Relaxed structures: R-3m Bi2Te2Se(0001) on P63/mmc WSe2(0001)

4 cells of Bi2Te2Se(0001) on 7 of WSe2(0001), with [11-20] along [5-4-10]; the film is strained by +1.4% and +1.4% in the plane and −0.4% along its normal. The learned potential PET-MAD placed the film on the substrate, for up to three pairs of terminations. DFT then relaxed up to 6 Å on each side of the interface, with the rest of the substrate held and the rest of the film rigid, and the same atoms of each slab alone.

The interface (24 Bi, 68 Se, 24 Te and 28 W atoms), relaxed in r2SCAN+rVV10:
144
Lattice="-1.6497 8.5719 0 -6.5986 -5.7146 0 0 0 69.12" pbc="T T F"
Se -6.592 -1.912 7.433
Se -3.293 -1.912 7.433
Se -4.942 0.946 7.433
Se -1.643 0.946 7.433
Se -6.592 3.803 7.433
Se -3.293 3.803 7.433
Se -1.643 6.66 7.433
W -6.595 -3.817 9.096
W -4.945 -0.959 9.096
W -1.646 -0.959 9.096
W -6.595 1.898 9.096
W -3.296 1.898 9.096
W -4.945 4.755 9.096
W -1.646 4.755 9.096
Se -6.595 -1.912 10.757
Se -3.296 -1.912 10.757
Se -4.945 0.945 10.757
Se -1.646 0.945 10.757
Se -6.595 3.803 10.757
Se -3.296 3.803 10.757
Se -1.646 6.66 10.757
Se -6.599 -3.81 14.072
Se -4.949 -0.952 14.072
Se -1.65 -0.952 14.072
Se -6.599 1.905 14.072
Se -3.299 1.905 14.072
Se -4.949 4.762 14.072
Se -1.65 4.762 14.072
W -6.599 -1.905 15.739
W -3.299 -1.905 15.739
W -4.949 0.952 15.739
W -1.65 0.952 15.739
W -6.599 3.81 15.739
W -3.299 3.81 15.739
W -1.65 6.667 15.739
Se -6.599 -3.81 17.405
Se -4.949 -0.952 17.405
Se -1.65 -0.952 17.405
Se -6.599 1.905 17.405
Se -3.299 1.905 17.405
Se -4.949 4.762 17.405
Se -1.65 4.762 17.405
Se -6.599 -1.905 20.614
Se -3.299 -1.905 20.614
Se -4.949 0.952 20.614
Se -1.65 0.952 20.614
Se -6.599 3.81 20.614
Se -3.299 3.81 20.614
Se -1.65 6.667 20.614
W -6.599 -3.81 22.28
W -4.949 -0.952 22.28
W -1.65 -0.952 22.28
W -6.599 1.905 22.28
W -3.299 1.905 22.28
W -4.949 4.762 22.28
W -1.65 4.762 22.28
Se -6.599 -1.905 23.947
Se -3.299 -1.905 23.947
Se -4.949 0.952 23.947
Se -1.65 0.952 23.947
Se -6.599 3.81 23.947
Se -3.299 3.81 23.947
Se -1.65 6.667 23.947
Se -6.601 -3.801 27.231
Se -4.954 -0.944 27.232
Se -1.647 -0.943 27.232
Se -6.596 1.907 27.231
Se -3.297 1.91 27.231
Se -4.948 4.77 27.222
Se -1.645 4.774 27.232
W -6.6 -1.899 28.902
W -3.301 -1.896 28.89
W -4.945 0.957 28.901
W -1.649 0.959 28.9
W -6.599 3.813 28.888
W -3.295 3.818 28.889
W -1.648 6.676 28.902
Se -4.95 4.77 30.537
Se -6.592 -3.809 30.564
Se -4.95 -0.951 30.567
Se -1.656 -0.946 30.566
Se -6.59 1.915 30.565
Se -3.295 1.921 30.564
Se -1.654 4.774 30.567
Te -4.032 0.497 34.096
Te -0.732 3.35 34.096
Te -4.857 4.78 34.135
Te -1.571 7.637 34.099
Bi -5.689 -4.263 35.839
Bi -2.384 -1.401 35.843
Bi -6.508 0.024 35.82
Bi -3.204 2.876 35.84
Se -5.682 2.397 37.65
Se -4.867 -1.888 37.65
Se -1.558 0.972 37.657
Se -2.383 5.26 37.651
Bi -4.033 0.503 39.474
Bi -0.734 3.361 39.474
Bi -4.858 4.789 39.474
Bi -1.558 7.647 39.474
Te -5.682 -4.26 41.21
Te -2.382 -1.403 41.21
Te -6.507 0.026 41.21
Te -3.207 2.883 41.21
Te -4.853 -1.875 44.342
Te -1.554 0.982 44.342
Te -5.678 2.411 44.342
Te -2.379 5.268 44.342
Bi -4.029 0.506 46.076
Bi -0.729 3.363 46.076
Bi -4.853 4.792 46.076
Bi -1.554 7.649 46.076
Se -5.678 -4.257 47.908
Se -2.379 -1.4 47.908
Se -6.503 0.029 47.908
Se -3.204 2.886 47.908
Bi -4.858 -1.878 49.742
Bi -1.558 0.98 49.742
Bi -5.682 2.408 49.742
Bi -2.383 5.266 49.742
Te -4.032 0.502 51.478
Te -0.733 3.36 51.478
Te -4.857 4.788 51.478
Te -1.558 7.646 51.478
Te -5.678 -4.256 54.611
Te -2.379 -1.399 54.611
Te -6.503 0.03 54.611
Te -3.204 2.887 54.611
Bi -4.853 -1.875 56.345
Bi -1.554 0.982 56.345
Bi -5.678 2.411 56.345
Bi -2.379 5.268 56.345
Se -4.024 0.508 58.151
Se -0.724 3.365 58.151
Se -4.849 4.794 58.151
Se -1.549 7.651 58.151
Bi -5.677 -4.256 59.982
Bi -2.378 -1.399 59.982
Bi -6.502 0.029 59.982
Bi -3.203 2.887 59.982
Te -4.849 -1.875 61.709
Te -1.549 0.982 61.709
Te -5.673 2.41 61.709
Te -2.374 5.268 61.709

The strained slab of R-3m Bi2Te2Se(0001) alone (24 Bi, 12 Se and 24 Te atoms), relaxed in r2SCAN+rVV10:
60
Lattice="-1.6497 8.5719 0 -6.5986 -5.7146 0 0 0 40.96" pbc="T T F"
Te -4.034 0.493 6.683
Te -0.736 3.351 6.684
Te -4.858 4.78 6.684
Te -1.559 7.638 6.684
Bi -5.684 -4.268 8.408
Bi -2.385 -1.411 8.409
Bi -6.509 0.017 8.408
Bi -3.211 2.876 8.409
Se -4.86 -1.888 10.234
Se -1.561 0.97 10.233
Se -5.684 2.399 10.236
Se -2.385 5.256 10.235
Bi -4.038 0.493 12.042
Bi -0.739 3.35 12.042
Bi -4.863 4.779 12.042
Bi -1.564 7.636 12.042
Te -5.687 -4.27 13.778
Te -2.388 -1.413 13.778
Te -6.512 0.015 13.778
Te -3.213 2.873 13.778
Te -4.859 -1.886 16.91
Te -1.56 0.971 16.91
Te -5.684 2.4 16.91
Te -2.385 5.257 16.91
Bi -4.034 0.495 18.644
Bi -0.735 3.352 18.644
Bi -4.859 4.781 18.644
Bi -1.56 7.638 18.644
Se -5.684 -4.268 20.476
Se -2.385 -1.41 20.476
Se -6.509 0.018 20.476
Se -3.209 2.876 20.476
Bi -4.863 -1.888 22.31
Bi -1.564 0.969 22.31
Bi -5.688 2.398 22.31
Bi -2.389 5.255 22.31
Te -4.038 0.492 24.046
Te -0.738 3.349 24.046
Te -4.862 4.778 24.046
Te -1.563 7.635 24.046
Te -5.684 -4.267 27.178
Te -2.385 -1.41 27.178
Te -6.509 0.019 27.178
Te -3.209 2.876 27.178
Bi -4.859 -1.886 28.913
Bi -1.56 0.971 28.913
Bi -5.684 2.4 28.913
Bi -2.385 5.257 28.913
Se -4.029 0.497 30.719
Se -0.73 3.355 30.719
Se -4.854 4.783 30.719
Se -1.555 7.64 30.719
Bi -5.683 -4.267 32.55
Bi -2.384 -1.41 32.55
Bi -6.508 0.019 32.55
Bi -3.209 2.876 32.55
Te -4.854 -1.886 34.277
Te -1.555 0.971 34.277
Te -5.679 2.4 34.277
Te -2.38 5.257 34.277
